Relaxed structures: Fm-3m Pt(111) on P4/mmm FePd(101)

2 cells of Pt(111) on 1 of FePd(101), with [10-1] along [010]; the film is strained by −3.0% and −4.6% in the plane and +5.1% along its normal. The learned potential PET-MAD placed the film on the substrate, for up to three pairs of terminations. DFT then relaxed up to 6 Å on each side of the interface, with the rest of the substrate held and the rest of the film rigid, and the same atoms of each slab alone.

The interface (6 Fe, 6 Pd and 12 Pt atoms), relaxed in r2SCAN+rVV10:
24
Lattice="2.6999 0 0 0 4.5977 0 0 0 38.4" pbc="T T F"
Fe 0 1.268 6.655
Pd 1.35 3.567 6.655
Pd 1.35 0.555 8.84
Fe 0 2.853 8.84
Pd 1.35 2.14 11.025
Fe 0 4.439 11.025
Fe 0.002 1.448 13.237
Pd 1.352 3.748 13.19
Fe 0.004 2.965 15.343
Pd 1.354 0.664 15.416
Pd 1.355 2.378 17.502
Fe 0.006 0.035 17.634
Pt 1.357 0.812 19.779
Pt 0.007 3.118 19.829
Pt 0.025 1.563 22.218
Pt 1.375 3.865 22.203
Pt 0.076 0.074 24.591
Pt 1.425 2.373 24.592
Pt 1.466 0.948 26.963
Pt 0.116 3.246 26.963
Pt 0.116 1.718 29.337
Pt 1.466 4.017 29.337
Pt 0.114 0.196 31.762
Pt 1.464 2.495 31.762

The slab of P4/mmm FePd(101) alone (6 Fe and 6 Pd atoms), relaxed in r2SCAN+rVV10:
12
Lattice="2.6999 0 0 0 4.5977 0 0 0 24" pbc="T T F"
Fe 0 1.268 6.537
Pd 1.35 3.567 6.537
Pd 1.35 0.555 8.722
Fe 0 2.853 8.722
Pd 1.35 2.14 10.907
Fe 0 4.439 10.907
Fe 0 1.412 13.067
Pd 1.35 3.712 13.107
Pd 1.35 0.759 15.239
Fe 0 3.052 15.332
Fe 0 4.584 17.334
Pd 1.35 2.331 17.461

The strained slab of Fm-3m Pt(111) alone (12 Pt atoms), relaxed in r2SCAN+rVV10:
12
Lattice="2.6999 0 0 0 4.5977 0 0 0 25.6" pbc="T T F"
Pt 1.679 2.233 6.824
Pt 0.329 4.532 6.824
Pt 1.261 0.957 9.236
Pt 2.611 3.256 9.236
Pt 2.026 2.079 11.62
Pt 0.676 4.378 11.62
Pt 1.508 0.869 14.019
Pt 0.158 3.168 14.019
Pt 0.158 1.64 16.394
Pt 1.508 3.939 16.394
Pt 0.157 0.118 18.819
Pt 1.507 2.416 18.819
